Relaxed structures from a DFT study of the aqueous equilibrium [In(H2O)6]³⁺ + C3H5NO2S²⁻ ⇌ [In(C3H5NO2S)(H2O)4]⁺ + 2 H2O; ligand, in any protonation state: L-cysteinate

They can include metastable forms and fragments. Learned potentials proposed many of the starting structures.

A dissolved species (3 C, 13 H, 1 In, 1 N, 6 O and 1 S atoms, charge +1, singlet), relaxed in B3LYP-D4 in a continuum of water:
25
pbc="F F F"
In 0.335 0.256 0.825
N -0.02 -0.996 -1.051
C -1.256 -0.543 -1.725
C -2.37 -0.309 -0.696
S -1.989 0.993 0.557
C -1.006 0.698 -2.617
O -1.988 1.115 -3.268
O 0.165 1.186 -2.661
H -0.109 -1.982 -0.788
H 0.779 -0.929 -1.688
H -1.606 -1.338 -2.405
H -2.593 -1.255 -0.181
H -3.278 0.014 -1.221
O 1.041 1.513 2.57
O 2.425 -0.604 1.018
O -0.002 -1.539 2.228
O 1.497 1.705 -0.476
H 1.368 2.634 -0.224
H 3.034 -0.261 0.34
H 1.861 1.189 2.982
H 0.65 -1.621 2.945
H 1.06 1.589 -1.377
H 0.398 1.601 3.296
H -0.871 -1.542 2.665
H 2.475 -1.573 0.953

A dissolved species (3 C, 11 H, 1 In, 1 N, 5 O and 1 S atoms, charge +1, singlet), relaxed in B3LYP-D4 in a continuum of water:
22
pbc="F F F"
In -0.435 -0.382 0.57
N 0.82 1.283 -0.384
C 1.247 0.561 -1.598
C 2.192 -0.592 -1.205
S 1.499 -1.812 0.006
C -0.002 0.024 -2.333
O -1.011 -0.282 -1.595
O 0.038 -0.117 -3.562
H 1.63 1.596 0.159
H 0.268 2.112 -0.618
H 1.792 1.222 -2.287
H 3.103 -0.154 -0.772
H 2.473 -1.143 -2.112
O -2.025 -1.909 1.05
O -0.162 0.151 2.755
O -2.216 0.983 0.877
H -2.747 -1.57 1.607
H -1.709 -2.719 1.486
H 0.687 -0.145 3.128
H -0.849 -0.204 3.346
H -2.553 1.344 0.038
H -2.04 1.754 1.443

A dissolved species (3 C, 15 H, 1 In, 1 N, 7 O and 1 S atoms, charge +1, singlet), relaxed in B3LYP-D4 in a continuum of water:
28
pbc="F F F"
In 0.341 1.656 0.323
N -1.677 -3.08 -0.711
C -0.341 -2.416 -0.817
C -0.48 -1.084 -1.555
S -1.409 0.204 -0.624
C 0.283 -2.334 0.592
O 1.401 -1.741 0.683
O -0.339 -2.858 1.535
H -2.067 -3.284 -1.641
H -2.353 -2.488 -0.207
H 0.287 -3.087 -1.424
H 0.515 -0.724 -1.833
H -1.027 -1.258 -2.493
O 2.138 0.487 -0.538
O -1.402 2.719 1.527
O 1.577 3.166 0.991
O 0.295 2.999 -1.602
O 0.837 0.433 2.256
H -1.611 -3.963 -0.188
H 2.045 -0.437 -0.172
H 2.971 0.843 -0.19
H -1.038 3.476 2.016
H -2.131 3.088 1
H 1.989 2.889 1.823
H -0.565 3.064 -2.05
H 0.58 3.915 -1.445
H 0.062 0.272 2.819
H 1.117 -0.457 1.926

A dissolved species (3 C, 15 H, 1 In, 1 N, 7 O and 1 S atoms, charge +1, singlet), relaxed in B3LYP-D4 in a continuum of water:
28
pbc="F F F"
In -0.106 -0.205 -0.658
N 0.893 0.824 1.193
C 0.178 0.437 2.427
C -1.339 0.414 2.189
S -1.885 -0.793 0.908
C 0.702 -0.894 3.014
O 1.642 -1.496 2.41
O 0.176 -1.274 4.083
H 0.827 1.837 1.068
H 1.888 0.604 1.277
H 0.366 1.197 3.206
H -1.68 1.421 1.911
H -1.84 0.13 3.123
O -1.76 0.118 -2.572
O 1.327 0.533 -2.186
O -0.418 -2.115 -2.014
O 1.707 -1.579 -0.186
O -0.692 2.156 -0.801
H -2.64 0.411 -2.285
H -1.484 0.763 -3.243
H 0.92 0.964 -2.957
H 1.913 -0.159 -2.541
H -1.029 -1.796 -2.703
H 0.369 -2.437 -2.484
H 1.754 -1.6 0.823
H 1.615 -2.503 -0.468
H -1.436 2.333 -1.398
H 0.035 2.708 -1.134

A dissolved species with 12 outer waters (3 C, 35 H, 1 In, 1 N, 17 O and 1 S atoms, charge +1, singlet), relaxed in B3LYP-D4 in a continuum of water:
58
pbc="F F F"
In 0.324 0.303 -1.592
N 2.001 1.833 -1.385
C 2.876 1.412 -2.493
C 3.499 0.04 -2.169
S 2.266 -1.297 -1.839
C 2.054 1.332 -3.799
O 0.815 1.016 -3.678
O 2.627 1.531 -4.881
H 2.497 1.795 -0.481
H 1.667 2.79 -1.519
H 3.698 2.125 -2.649
H 4.142 0.149 -1.285
H 4.124 -0.275 -3.015
O -1.258 -1.232 -1.932
O -0.062 0.216 0.623
O -1.307 1.786 -1.711
H -2.142 -0.855 -1.688
H -1.083 -1.969 -1.279
H 0.636 -0.328 1.067
H -0.962 -0.136 0.907
H -2.168 1.395 -1.419
H -1.141 2.61 -1.163
O -3.362 0.194 -0.982
H -3.21 -0.017 -0.023
H -4.319 0.204 -1.131
O 2.082 3.1 3.139
H 2.212 2.753 4.034
H 2.584 2.487 2.547
O -2.733 -3.151 1.666
H -2.012 -3.31 1.02
H -3.563 -3.371 1.184
O 1.232 -4.613 -1.489
H 1.899 -3.975 -1.794
H 1.735 -5.258 -0.966
O -2.438 1.382 3.471
H -2.128 1.08 4.338
H -1.673 1.871 3.079
O 3.284 1.447 1.319
H 2.988 0.512 1.418
H 4.252 1.412 1.322
O -0.377 2.574 2.06
H -0.179 1.752 1.557
H 0.472 2.798 2.517
O -2.467 -0.461 1.442
H -2.611 -1.42 1.656
H -2.558 0.077 2.265
O -0.553 -3.067 -0.106
H 0.009 -2.551 0.495
H 0.066 -3.7 -0.549
O 2.175 -1.09 1.34
H 2.349 -1.858 1.907
H 2.349 -1.379 0.41
O -5.119 -3.742 0.343
H -5.692 -2.962 0.275
H -4.974 -4.014 -0.577
O -0.741 3.929 -0.265
H -1.459 4.575 -0.19
H -0.624 3.552 0.645

A dissolved species with 12 outer waters (3 C, 37 H, 1 In, 1 N, 18 O and 1 S atoms, charge +1, singlet), relaxed in B3LYP-D4 in a continuum of water:
61
pbc="F F F"
In -0.778 -0.394 0.268
N -1.321 -1.634 -1.587
C -2.547 -1.126 -2.233
C -3.606 -0.784 -1.174
S -3.081 0.533 0.005
C -2.254 0.056 -3.183
O -3.245 0.55 -3.769
O -1.056 0.44 -3.339
H -1.47 -2.601 -1.286
H -0.544 -1.654 -2.251
H -2.976 -1.917 -2.872
H -3.862 -1.695 -0.615
H -4.513 -0.429 -1.679
O -0.137 0.924 1.919
O 1.166 -1.5 0.371
O -1.41 -2.136 1.601
O 0.351 0.919 -1.114
H 0.745 1.819 -0.968
H 1.989 -0.949 0.24
H 0.845 0.985 2.082
H -0.658 -2.447 2.166
H -0.101 0.91 -1.993
H -0.58 0.746 2.792
H -2.146 -1.866 2.2
H 1.268 -1.97 1.238
O -2.807 2.732 -5.349
H -2.92 1.933 -4.774
H -1.848 2.856 -5.404
O 2.61 3.858 1.454
H 2.594 2.953 1.847
H 1.972 4.371 1.974
O 0.953 -2.686 2.781
H 1.268 -3.563 3.047
H 1.02 -2.098 3.582
O 3.266 1.243 -2.315
H 2.75 2.012 -1.992
H 2.636 0.711 -2.85
O 2.499 1.225 2.223
H 2.923 0.75 1.463
H 2.904 0.868 3.028
O -1.416 0.349 4.214
H -1.712 1.103 4.747
H -2.234 -0.085 3.871
O 1.798 -2.786 -2.169
H 1.56 -2.466 -1.278
H 1.726 -1.989 -2.738
O 1.535 -0.463 -3.759
H 0.584 -0.213 -3.708
H 1.723 -0.581 -4.702
O -3.46 -0.886 2.885
H -4.321 -1.224 3.177
H -3.621 -0.384 2.052
O 0.956 -0.937 4.822
H 0.933 -1.333 5.706
H 0.079 -0.505 4.707
O 3.395 -0.076 0.02
H 3.399 0.4 -0.86
H 4.204 -0.609 0.047
O 1.688 3.221 -1.013
H 2.011 3.525 -0.123
H 1.276 3.993 -1.429

A dissolved species with 12 outer waters (3 C, 39 H, 1 In, 1 N, 19 O and 1 S atoms, charge +1, singlet), relaxed in B3LYP-D4 in a continuum of water:
64
pbc="F F F"
In -0.801 0.913 -0.268
N 0.237 1.778 1.678
C -0.326 1.191 2.905
C -1.857 1.152 2.821
S -2.491 0.163 1.41
C 0.294 -0.187 3.227
O 1.316 -0.552 2.561
O -0.223 -0.845 4.154
H 0.057 2.784 1.669
H 1.25 1.654 1.652
H -0.072 1.827 3.772
H -2.241 2.179 2.74
H -2.26 0.707 3.738
O -2.099 1.516 -2.128
O 0.69 1.899 -1.603
O -1.378 -1.128 -1.312
O 1.08 -0.3 -0.075
O -1.661 3.261 0.053
H -3.027 1.65 -1.833
H -2.088 0.859 -2.863
H 0.361 2.753 -1.979
H 1.559 2.068 -1.126
H -1.403 -1.109 -2.295
H -0.848 -1.909 -1.042
H 1.261 -0.543 0.861
H 1.412 -0.994 -0.686
H -2.628 3.192 -0.08
H -1.348 3.781 -0.713
O -2.098 -3.099 1.507
H -1.437 -3.223 0.795
H -2.189 -2.124 1.572
O -4.226 2.189 -0.496
H -4.079 1.526 0.211
H -5.175 2.385 -0.49
O 3.804 0.305 1.401
H 3.017 0.172 1.966
H 3.883 -0.557 0.928
O 1.17 0.01 -3.611
H 1.783 0.345 -4.283
H 1.073 0.733 -2.948
O 0.052 -3.38 -0.402
H 0.67 -3.328 0.376
H -0.031 -4.321 -0.62
O -0.452 -3.612 3.713
H -0.291 -2.677 3.975
H -1.1 -3.52 2.977
O 1.622 -3.17 1.838
H 1.038 -3.622 2.485
H 1.562 -2.231 2.142
O 2.012 -2.076 -1.975
H 1.7 -1.439 -2.658
H 1.258 -2.654 -1.74
O 3.854 -2.227 0.175
H 3.319 -2.142 -0.642
H 3.267 -2.717 0.782
O -0.776 3.951 -2.538
H -1.425 3.262 -2.787
H -0.694 4.551 -3.295
O 2.956 2.313 -0.292
H 3.716 2.564 -0.838
H 3.275 1.565 0.279
O -1.483 -0.42 -3.936
H -0.511 -0.285 -4.055
H -1.828 -0.806 -4.754
